Relaxed point defects in GaRhTi6 (P4/mmm)

Each is one defect in a periodic cell, named by the atoms that it adds and removes. Nearby atoms may have rearranged, and its site needn't be the most stable one. Unless it was free, the lattice is the bulk crystal's, which may come from another functional.

One Ga vacancy (Ga7Rh8Ti48, net moment 50.9 μB), relaxed in r2SCAN:
63
Lattice="0 8.9965 -6.3852 8.9965 0 -6.3852 0 -8.9965 -6.3852" pbc="T T T"
Ti 6.832 0 -17.561
Ti 6.733 0 -14.417
Ti 6.748 -2.248 -12.77
Ga 4.479 0 -12.77
Ti 6.748 2.248 -12.77
Ti 0 -2.165 -11.175
Ti 2.165 0 -11.175
Ti 0 2.165 -11.175
Ti 4.492 -6.753 -11.12
Ti 2.244 -4.504 -11.12
Ti 6.753 -4.492 -11.12
Ti 4.504 -2.244 -11.12
Ti 6.733 0 -11.123
Ti 4.504 2.244 -11.12
Ti 2.244 4.504 -11.12
Ti 6.753 4.492 -11.12
Ti 4.492 6.753 -11.12
Rh 2.242 -6.754 -9.559
Rh 6.754 -6.754 -9.596
Ti 4.498 -4.498 -9.578
Rh 2.242 -2.242 -9.596
Rh 6.754 -2.242 -9.559
Ti 4.498 0 -9.578
Rh 2.242 2.242 -9.596
Rh 6.754 2.242 -9.559
Ti 4.498 4.498 -9.578
Rh 2.242 6.754 -9.559
Rh 6.754 6.754 -9.596
Ti 0 0 -9.47
Ti 4.504 -6.753 -8.036
Ti 2.244 -4.492 -8.036
Ti 6.753 -4.504 -8.036
Ti 0 -2.263 -8.032
Ti 4.492 -2.244 -8.036
Ti 2.263 0 -8.032
Ti 6.832 0 -7.98
Ti 4.492 2.244 -8.036
Ti 0 2.263 -8.032
Ti 2.244 4.492 -8.036
Ti 6.753 4.504 -8.036
Ti 4.504 6.753 -8.036
Ti 2.311 -6.686 -6.385
Ga 0 -4.518 -6.385
Ga 4.498 -4.498 -6.385
Ti 6.686 -2.311 -6.385
Ti 2.248 -2.248 -6.385
Ga 0 0 -6.385
Ga 4.518 0 -6.385
Ti 2.248 2.248 -6.385
Ti 6.686 2.311 -6.385
Ga 0 4.518 -6.385
Ga 4.498 4.498 -6.385
Ti 2.311 6.686 -6.385
Ti 0 -2.263 -4.738
Ti 2.263 0 -4.738
Ti 0 2.263 -4.738
Ti 0 0 -3.3
Ti 0 -4.498 -3.193
Ti 4.498 0 -3.193
Ti 0 4.498 -3.193
Ti 0 -2.165 -1.595
Ti 2.165 0 -1.595
Ti 0 2.165 -1.595
